Relaxed point defects in In2BP3O12 (P63/m)

Each is one defect in a periodic cell, named by the atoms that it adds and removes. Nearby atoms may have rearranged, and its site needn't be the most stable one. Unless it was free, the lattice is the bulk crystal's, which may come from another functional.

S in place of one P atom (B6In12O72P17S, charge +1), loosely relaxed in r2SCAN:
108
Lattice="8.2055 0 -7.8009 -4.1028 7.1062 -7.8009 4.1028 7.1062 7.8009" pbc="T T T"
B 4.123 7.079 -13.65
O 4.404 8.458 -13.653
O 2.831 6.706 -13.65
P 2.505 4.923 -9.756
O 3.837 5.786 -9.767
P 6.793 6.839 -9.803
B 4.099 7.119 -9.789
O 5.387 7.566 -9.832
O 3.08 8.023 -9.785
P 3.027 9.604 -9.789
O 7.12 10.562 -9.782
P 6.593 12.016 -9.784
P 7.111 2.482 -9.735
O 5.595 2.755 -9.746
P -1.392 6.808 -9.734
O -0.403 7.999 -9.734
O 7.741 2.974 -8.45
O 1.769 5.236 -8.48
O -1.277 6.023 -8.455
O 6.864 6.051 -8.522
O 3.652 10.098 -8.515
O 5.849 12.323 -8.514
In 8.128 4.79 -7.498
In 4.111 11.842 -7.454
In 0.028 4.734 -7.449
O 4.592 4.127 -7.133
O 1.282 8.198 -7.119
O 6.438 8.997 -7.138
P 5.205 4.617 -5.853
O 5.127 6.199 -5.852
O 8.632 6.158 -5.855
P 5.707 9.299 -5.856
O 5.181 10.75 -5.856
O 2.601 11.438 -5.85
O 1.097 3.64 -5.84
O 6.736 4.345 -5.848
O -3.058 6.207 -5.845
O 0.408 6.222 -5.845
O 2.811 6.68 -5.844
B 4.107 7.105 -5.849
P 1.402 7.397 -5.847
O 4.377 8.438 -5.85
O 5.399 1.098 -4.581
O 2.337 1.873 -4.56
O 4.572 4.122 -4.583
O 1.28 8.205 -4.581
O 9.463 8.156 -4.576
O -1.772 8.959 -4.645
O 6.461 8.995 -4.591
O 0.429 11.226 -4.59
O 8.682 11.233 -4.573
In 0.015 4.722 -4.248
In 8.142 4.807 -4.206
In 4.108 11.837 -4.246
In 4.09 2.367 -3.564
In 0.086 9.501 -3.508
In 8.202 9.471 -3.549
O 7.781 2.982 -3.262
O 9.951 5.198 -3.262
O -1.281 6.038 -3.267
O -0.445 2.983 -3.195
O 1.741 5.214 -3.178
O 6.845 6.036 -3.196
O 3.633 10.083 -3.211
O 5.859 12.329 -3.226
O 2.823 13.118 -3.204
O 5.614 2.788 -2
O -0.408 8.011 -1.982
O 7.131 10.578 -1.951
O 1.296 0.42 -1.926
O 3.024 3.454 -1.922
P 2.488 4.904 -1.911
O 3.81 5.773 -1.896
P 6.775 6.828 -1.914
B 4.08 7.109 -1.906
O 5.368 7.55 -1.89
O 3.061 8.013 -1.929
O 7.781 7.995 -1.936
P 3.021 9.597 -1.926
O 1.504 9.892 -1.904
O 6.907 6.018 -0.654
O 3.679 10.08 -0.664
O 1.738 5.179 -0.632
In 4.188 2.38 -0.398
In -0.012 9.482 -0.336
In 8.201 9.479 -0.346
O 2.32 1.85 0.721
O 4.537 4.108 0.683
O 1.253 8.163 0.678
O 9.505 8.2 0.674
O 6.468 8.985 0.697
O 0.459 11.244 0.683
S 1.611 2.17 1.942
O 1.129 3.555 1.946
P 5.191 4.613 1.946
O 5.115 6.192 1.944
O 2.81 6.672 1.944
B 4.101 7.103 1.946
P 1.393 7.373 1.95
P 9.604 7.41 1.948
O 2.627 11.443 1.947
O 8.632 6.217 1.95
O 4.376 8.436 1.95
P 5.711 9.29 1.96
P 1.113 11.711 1.954
O 3.823 5.767 5.812
B 4.105 7.1 5.846
O 3.09 8.008 5.865

S in place of one P atom (B6In12O72P17S, charge -1), loosely relaxed in r2SCAN:
108
Lattice="8.2055 0 -7.8009 -4.1028 7.1062 -7.8009 4.1028 7.1062 7.8009" pbc="T T T"
B 3.821 7.123 -13.866
O 4.929 6.246 -13.729
P 7.078 2.501 -9.836
O 5.559 2.76 -9.755
O 7.157 10.566 -9.778
P 2.478 4.904 -9.722
O 3.823 5.748 -9.716
P -1.415 6.833 -9.717
P 6.825 6.815 -9.706
B 4.102 7.082 -9.695
O 5.396 7.513 -9.674
O -0.427 8.009 -9.654
O 3.08 7.981 -9.671
P 2.984 9.565 -9.666
P 6.601 12.006 -9.734
O -1.353 6.012 -8.455
O 5.839 12.252 -8.463
O 1.74 5.221 -8.448
O 7.013 6.034 -8.438
O 3.661 10.055 -8.415
In 8.269 4.642 -7.416
In -0.028 4.806 -7.412
In 4.077 11.844 -7.43
O 4.574 4.09 -7.085
O 6.442 9 -7.127
O 1.334 8.26 -7.042
O 7.986 1.285 -6.336
O 2.844 6.637 -5.876
B 4.136 7.065 -5.85
O 1.053 3.706 -5.831
O 6.749 4.307 -5.848
O -1.542 4.492 -5.849
P 5.231 4.577 -5.822
O 8.683 6.133 -5.832
O 5.157 6.166 -5.833
O 0.421 6.293 -5.786
P 1.466 7.429 -5.788
O 4.396 8.402 -5.844
S -2.368 9.143 -5.806
P 5.708 9.292 -5.847
O 5.166 10.731 -5.828
O 2.603 11.421 -5.849
O 6.689 13.591 -5.833
O -0.873 9.42 -5.356
O 5.286 1.052 -4.574
O 9.467 8.166 -4.587
O 6.466 8.978 -4.585
O 8.638 11.26 -4.585
O 2.342 1.99 -4.539
O 4.622 4.095 -4.534
O 1.484 8.18 -4.478
O 0.595 11.426 -4.431
In 8.244 4.626 -4.243
In -0.046 4.764 -4.232
In 4.085 11.841 -4.231
In 0.151 9.548 -3.561
In 8.21 9.495 -3.571
In 4.114 2.36 -3.455
O -0.588 2.944 -3.371
O 6.962 5.982 -3.265
O 1.712 5.169 -3.17
O 9.957 5.222 -3.2
O -1.326 6.023 -3.186
O 3.682 10.085 -3.166
O 5.834 12.318 -3.187
O 2.846 13.151 -3.186
O 7.726 2.929 -3.148
O 3.821 5.775 -1.984
P 6.83 6.785 -2.002
B 4.121 7.099 -1.955
O 5.415 7.508 -2.016
O -0.417 8.02 -1.979
O 7.8 7.981 -1.981
O 3.036 3.471 -1.872
P 2.493 4.909 -1.911
O 3.124 8.022 -1.868
P 3.051 9.602 -1.888
O 1.531 9.869 -1.902
O 7.095 10.555 -1.931
O 5.577 2.735 -1.836
O -0.412 3.075 -0.859
O 6.911 5.99 -0.727
O 1.787 5.258 -0.629
O 3.668 10.116 -0.62
In -0.001 9.452 -0.341
In 8.176 9.458 -0.343
In 4.006 2.389 -0.147
O 2.094 1.834 0.51
O 1.267 8.141 0.677
O 9.341 8.1 0.672
O 6.42 9.046 0.71
O 0.439 11.197 0.682
O 4.518 4.208 0.762
O 5.181 6.288 1.943
P 1.021 11.809 1.934
O 1.139 3.526 1.998
P 5.214 4.699 2.008
O 8.406 6.218 1.983
O 2.853 6.696 1.961
B 4.134 7.161 1.968
P 9.481 7.339 1.964
P 1.411 7.358 1.955
O 4.368 8.5 1.997
P 5.696 9.366 1.988
O 5.376 7.541 5.826
O 3.067 8.029 5.823
O 3.803 5.791 5.916
B 4.084 7.123 5.872

S in place of one P atom (B6In12O72P17S, atomic moments summing to 0.8 μB), loosely relaxed in r2SCAN:
108
Lattice="8.2055 0 -7.8009 -4.1028 7.1062 -7.8009 4.1028 7.1062 7.8009" pbc="T T T"
B 3.934 7.097 -13.755
O 5.016 6.245 -13.658
P 7.086 2.498 -9.779
P 6.815 6.838 -9.755
O 5.393 7.544 -9.761
O 7.145 10.564 -9.758
O 5.568 2.762 -9.746
P 2.489 4.916 -9.737
O 3.835 5.761 -9.747
P -1.413 6.82 -9.731
B 4.103 7.095 -9.744
O -0.419 8.001 -9.71
O 3.076 7.99 -9.718
P 3.002 9.572 -9.722
P 6.595 12.008 -9.749
O 7.749 3.033 -8.545
O 1.754 5.244 -8.465
O 6.939 6.044 -8.483
O 3.655 10.067 -8.462
O 5.834 12.288 -8.484
O -1.319 6.033 -8.449
In 8.204 4.723 -7.453
In 0.003 4.791 -7.422
In 4.082 11.834 -7.441
O 4.576 4.105 -7.11
O 6.431 8.988 -7.123
O 1.281 8.249 -7.043
O 8.139 1.315 -6.137
O 6.74 4.327 -5.851
O 2.824 6.659 -5.876
S -2.414 9.216 -5.909
O 2.6 11.42 -5.859
O 6.775 13.659 -5.857
O 1.067 3.67 -5.834
O -1.519 4.436 -5.849
P 5.218 4.599 -5.844
O 8.652 6.149 -5.833
O 5.137 6.183 -5.849
O 0.413 6.263 -5.801
B 4.116 7.086 -5.85
P 1.432 7.42 -5.792
O 4.381 8.422 -5.827
P 5.702 9.293 -5.841
O 5.175 10.741 -5.833
O -1.101 9.219 -5.131
O 5.336 1.058 -4.579
O 4.599 4.11 -4.563
O 9.47 8.161 -4.561
O 6.464 8.991 -4.58
O 8.667 11.256 -4.551
O 2.336 1.931 -4.548
O 1.421 8.175 -4.489
O 0.56 11.351 -4.445
In -0.017 4.744 -4.239
In 8.192 4.701 -4.226
In 4.087 11.834 -4.235
In 4.103 2.362 -3.523
In 0.161 9.532 -3.5
In 8.206 9.487 -3.546
O -0.525 2.966 -3.28
O 7.742 2.945 -3.203
O 1.724 5.208 -3.177
O 9.954 5.188 -3.226
O 6.911 6.01 -3.236
O -1.286 6.051 -3.231
O 3.645 10.084 -3.176
O 5.841 12.322 -3.205
O 2.827 13.123 -3.191
P 6.804 6.802 -1.96
O 5.397 7.532 -1.96
O -0.405 8.027 -1.96
O 7.796 7.98 -1.953
O 5.591 2.752 -1.913
O 3.032 3.467 -1.923
P 2.494 4.91 -1.92
O 3.821 5.778 -1.944
B 4.105 7.108 -1.924
O 3.098 8.024 -1.867
O 11.277 8.023 -1.948
P 3.048 9.606 -1.88
O 1.531 9.894 -1.852
O 7.1 10.566 -1.933
O 6.902 5.991 -0.697
O 1.773 5.211 -0.633
O 3.715 10.107 -0.63
In 4.085 2.377 -0.296
In -0.008 9.476 -0.307
In 8.183 9.465 -0.346
O 2.109 1.933 0.468
O 9.422 8.149 0.677
O 1.263 8.157 0.698
O 6.442 9.012 0.706
O 0.423 11.237 0.71
O 4.478 4.11 0.795
O 5.143 6.226 1.933
O 1.128 3.538 1.988
P 5.199 4.642 2.006
O 8.483 6.21 1.962
O 2.828 6.679 1.97
B 4.116 7.122 1.961
P 1.402 7.366 1.972
P 9.519 7.356 1.953
O 4.371 8.458 1.977
P 5.698 9.326 1.975
P 1.057 11.778 1.967
O 5.381 7.536 5.836
O 3.807 5.782 5.869
B 4.086 7.116 5.857

S in place of one P atom (B6In12O72P17S, charge +1), relaxed in HSE06:
108
Lattice="8.2055 0 -7.8009 -4.1028 7.1062 -7.8009 4.1028 7.1062 7.8009" pbc="T T T"
O 2.831 6.728 -13.654
B 4.122 7.084 -13.652
O 4.419 8.454 -13.655
O 5.128 6.198 -13.646
P 2.503 4.918 -9.752
O 3.817 5.796 -9.762
P 6.798 6.841 -9.803
B 4.1 7.119 -9.787
O 5.389 7.545 -9.833
O 3.1 8.036 -9.781
P 3.025 9.61 -9.786
O 7.137 10.574 -9.78
P 6.591 12.014 -9.787
P 7.11 2.485 -9.737
O 5.595 2.731 -9.746
P -1.387 6.807 -9.738
O -0.421 8.009 -9.735
O 7.734 2.989 -8.462
O 1.764 5.211 -8.48
O -1.258 6.017 -8.469
O 6.889 6.063 -8.522
O 3.637 10.115 -8.514
O 5.838 12.311 -8.526
In 8.134 4.786 -7.501
In 4.11 11.847 -7.454
In 0.025 4.73 -7.449
O 4.608 4.116 -7.126
O 1.263 8.187 -7.113
O 6.44 9.017 -7.13
P 5.213 4.615 -5.851
O 8.652 6.142 -5.856
P 5.707 9.309 -5.853
O 5.161 10.747 -5.854
O 1.077 3.63 -5.838
O 6.743 4.364 -5.849
O 0.422 6.205 -5.845
O 5.111 6.189 -5.842
O 2.81 6.701 -5.834
B 4.107 7.107 -5.839
P 1.394 7.392 -5.846
O 4.395 8.432 -5.84
O 2.602 11.462 -5.847
O -1.772 8.963 -4.654
O 5.384 1.088 -4.579
O 2.346 1.883 -4.57
O 4.592 4.103 -4.589
O 1.253 8.198 -4.588
O 9.443 8.152 -4.585
O 6.469 9.023 -4.595
O 0.429 11.213 -4.602
O 8.695 11.225 -4.572
In 0.014 4.721 -4.245
In 8.146 4.801 -4.208
In 4.108 11.842 -4.244
In 4.09 2.364 -3.565
In 0.073 9.502 -3.514
In 8.206 9.474 -3.547
O 7.777 2.996 -3.25
O 9.951 5.183 -3.263
O -1.264 6.038 -3.257
O -0.46 2.99 -3.196
O 1.739 5.188 -3.178
O 6.872 6.044 -3.189
O 3.614 10.104 -3.207
O 5.851 12.318 -3.214
O 2.84 13.13 -3.208
O 5.611 2.765 -2
O -0.428 8.027 -1.985
O 7.152 10.588 -1.952
O 3.043 3.459 -1.922
P 2.489 4.897 -1.914
O 3.793 5.783 -1.9
P 6.783 6.833 -1.913
B 4.081 7.11 -1.911
O 5.371 7.531 -1.893
O 3.077 8.024 -1.938
O 7.768 8.011 -1.934
P 3.012 9.601 -1.929
O 1.495 9.873 -1.906
O 6.925 6.026 -0.658
O 3.66 10.089 -0.67
O 1.734 5.161 -0.642
In 4.182 2.375 -0.394
In -0.016 9.484 -0.336
In 8.205 9.482 -0.347
O 2.329 1.85 0.741
O 4.551 4.093 0.685
O 1.228 8.154 0.678
O 9.491 8.205 0.687
O 6.473 9.009 0.698
O 0.463 11.231 0.696
S 1.61 2.165 1.944
O 1.123 3.537 1.941
P 5.192 4.609 1.944
O 5.095 6.18 1.939
O 8.649 6.206 1.949
O 2.807 6.696 1.939
B 4.1 7.104 1.942
P 1.386 7.372 1.946
O 4.397 8.426 1.946
O 2.626 11.465 1.948
P 9.601 7.409 1.951
P 5.714 9.294 1.958
P 1.114 11.711 1.958
O 3.806 5.776 5.809
B 4.107 7.098 5.849
O 5.403 7.504 5.88
O 3.111 8.018 5.87

S in place of one P atom (B6In12O72P17S, atomic moments summing to 0.8 μB), loosely relaxed in HSE06:
108
Lattice="8.2055 0 -7.8009 -4.1028 7.1062 -7.8009 4.1028 7.1062 7.8009" pbc="T T T"
B 3.874 7.063 -13.839
O 4.965 6.232 -13.657
P 7.098 2.515 -9.799
O 5.58 2.752 -9.746
P 2.487 4.907 -9.727
O 3.811 5.772 -9.747
P -1.403 6.828 -9.73
P 6.823 6.841 -9.72
B 4.108 7.093 -9.744
O 5.397 7.521 -9.734
O -0.419 8.012 -9.738
O 3.102 8.007 -9.738
P 3.026 9.58 -9.749
O 7.173 10.593 -9.719
P 6.6 12.02 -9.724
O 7.778 3.08 -8.595
O -1.278 6.045 -8.458
O 3.628 10.086 -8.473
O 5.796 12.287 -8.489
O 1.77 5.209 -8.443
O 6.954 6.074 -8.437
In 8.218 4.735 -7.458
In 0.002 4.788 -7.424
In 4.062 11.837 -7.434
O 4.625 4.096 -7.114
O 1.302 8.227 -7.088
O 6.438 9.023 -7.104
O 8.059 1.24 -6.359
O 2.829 6.691 -5.853
O 6.727 13.607 -5.865
O 1.039 3.663 -5.839
O 6.764 4.359 -5.843
O -1.514 4.479 -5.844
P 5.242 4.603 -5.846
O 8.683 6.143 -5.833
O 5.129 6.179 -5.842
O 0.436 6.257 -5.816
B 4.126 7.094 -5.834
P 1.43 7.427 -5.824
O 4.407 8.421 -5.805
S -2.464 9.204 -5.833
P 5.706 9.315 -5.828
O 5.146 10.746 -5.83
O 2.582 11.407 -5.845
O -1.569 9.085 -4.657
O 5.328 1.035 -4.596
O 2.351 1.936 -4.591
O 4.617 4.098 -4.581
O 1.351 8.226 -4.555
O 9.46 8.164 -4.575
O 6.471 9.038 -4.57
O 8.691 11.242 -4.547
O 0.482 11.304 -4.515
In 8.238 4.709 -4.228
In -0.016 4.757 -4.235
In 4.075 11.835 -4.224
In 4.105 2.356 -3.564
In 0.117 9.533 -3.494
In 8.221 9.49 -3.548
O -0.544 2.971 -3.313
O 7.789 2.958 -3.206
O 1.74 5.184 -3.193
O 9.989 5.193 -3.215
O -1.259 6.033 -3.175
O 6.961 6.007 -3.226
O 3.631 10.095 -3.181
O 5.811 12.307 -3.172
O 2.812 13.125 -3.187
O 5.614 2.746 -1.972
O 3.819 5.786 -1.96
P 6.823 6.808 -1.966
O 5.41 7.514 -1.992
O 7.792 7.998 -1.956
O 1.29 0.428 -1.928
O 3.066 3.471 -1.939
P 2.507 4.905 -1.935
B 4.118 7.109 -1.943
O -0.418 8.04 -1.938
O 3.127 8.035 -1.88
P 3.037 9.609 -1.892
O 1.521 9.865 -1.871
O 7.125 10.572 -1.938
O 1.779 5.2 -0.657
O 6.912 6.012 -0.698
O 3.681 10.127 -0.645
In 4.161 2.392 -0.357
In -0.003 9.478 -0.301
In 8.201 9.472 -0.349
O 2.39 1.926 0.712
O 4.508 4.115 0.741
O 9.359 8.097 0.669
O 1.258 8.152 0.694
O 6.44 9.061 0.674
O 0.442 11.213 0.726
O 5.132 6.205 1.928
B 4.127 7.118 1.948
P 9.492 7.323 1.946
O 4.401 8.443 1.946
P 5.701 9.337 1.947
O 1.123 3.533 1.965
P 5.187 4.627 1.978
O 8.442 6.193 1.982
O 2.837 6.701 1.965
P 1.41 7.371 1.966
P 1.06 11.782 1.974
O 3.794 5.81 5.928
B 4.095 7.133 5.892
O 3.097 8.049 5.853

S in place of one P atom (B6In12O72P17S, charge -1), loosely relaxed in HSE06:
108
Lattice="8.2055 0 -7.8009 -4.1028 7.1062 -7.8009 4.1028 7.1062 7.8009" pbc="T T T"
B 3.946 6.765 -14.382
O 5.021 6.121 -13.769
O 2.841 6.846 -13.546
P 6.801 6.827 -9.75
P 7.109 2.489 -9.725
O 5.58 2.777 -9.743
P 2.497 4.916 -9.718
O 3.813 5.786 -9.705
P -1.427 6.857 -9.711
B 4.095 7.111 -9.731
O 5.386 7.525 -9.718
O -0.41 8.035 -9.675
O 3.09 8.021 -9.728
P 3 9.597 -9.73
O 7.146 10.589 -9.729
P 6.645 12.059 -9.676
O -1.254 6 -8.481
O 6.951 6.031 -8.488
O 3.637 10.099 -8.468
O 7.684 3 -8.424
O 1.748 5.201 -8.448
O 5.876 12.277 -8.393
O 8.105 0.18 -7.776
In -0.011 4.743 -7.436
In 8.19 4.72 -7.427
In 4.115 11.847 -7.427
O 4.576 4.139 -7.071
O 1.307 8.206 -7.1
O 6.44 9 -7.079
O 1.074 3.673 -5.837
O 6.722 4.374 -5.802
P 5.205 4.621 -5.799
O 0.414 6.239 -5.833
O 5.097 6.2 -5.783
O 8.662 6.167 -5.827
O 2.801 6.717 -5.778
B 4.098 7.118 -5.785
P 1.388 7.425 -5.822
O 4.39 8.443 -5.784
P 5.712 9.313 -5.806
O 5.171 10.75 -5.806
O 2.626 11.506 -5.823
O 2.36 1.945 -4.578
O 1.236 8.236 -4.57
O 9.466 8.229 -4.649
O 0.444 11.26 -4.616
O 5.329 1.087 -4.52
O 4.575 4.108 -4.539
O 6.472 9.024 -4.546
O -1.826 9.074 -4.512
O 8.722 11.231 -4.532
In 8.251 4.729 -4.201
In -0.005 4.771 -4.226
In 4.109 11.909 -4.215
In 4.081 2.365 -3.499
In 8.238 9.483 -3.534
In -0.026 9.55 -3.549
O 7.724 2.976 -3.206
O 1.761 5.225 -3.201
O 6.94 6.024 -3.205
O -1.299 6.06 -3.231
O 3.632 10.15 -3.205
O 5.857 12.326 -3.18
O 2.864 13.202 -3.201
O -0.461 3.097 -3.145
O 9.939 5.234 -3.12
O -0.431 8.017 -1.965
O 3.117 8.041 -1.986
P 3 9.618 -1.953
O 1.483 9.853 -1.956
O 1.31 0.43 -1.903
O 5.591 2.76 -1.919
O 3.029 3.49 -1.907
P 2.489 4.928 -1.924
O 3.809 5.798 -1.91
P 6.828 6.817 -1.936
B 4.113 7.121 -1.941
O 5.41 7.52 -1.932
O 7.797 8.008 -1.935
O 7.128 10.581 -1.925
O -0.291 12.911 -1.852
O 1.728 5.215 -0.665
O 6.942 6.021 -0.671
O 3.623 10.097 -0.675
In -0.029 9.435 -0.355
In 4.115 2.39 -0.306
In 8.221 9.51 -0.337
O 1.254 8.106 0.618
O 4.624 4.164 0.656
O 6.455 9.052 0.686
O 0.496 11.08 0.743
O 9.443 8.26 0.755
O 2.441 1.954 0.869
P 5.214 4.66 1.942
O 5.125 6.234 1.942
O 2.828 6.718 1.946
P 1.398 7.385 1.925
S 1.494 2.086 2.014
O 1.097 3.603 1.981
O 8.652 6.226 1.969
B 4.116 7.142 1.969
P 9.608 7.437 1.996
O 4.398 8.468 1.965
P 5.715 9.34 1.959
O 2.637 11.483 1.977
P 1.111 11.692 1.969
O 3.127 8.072 5.793
B 4.098 7.17 6.405
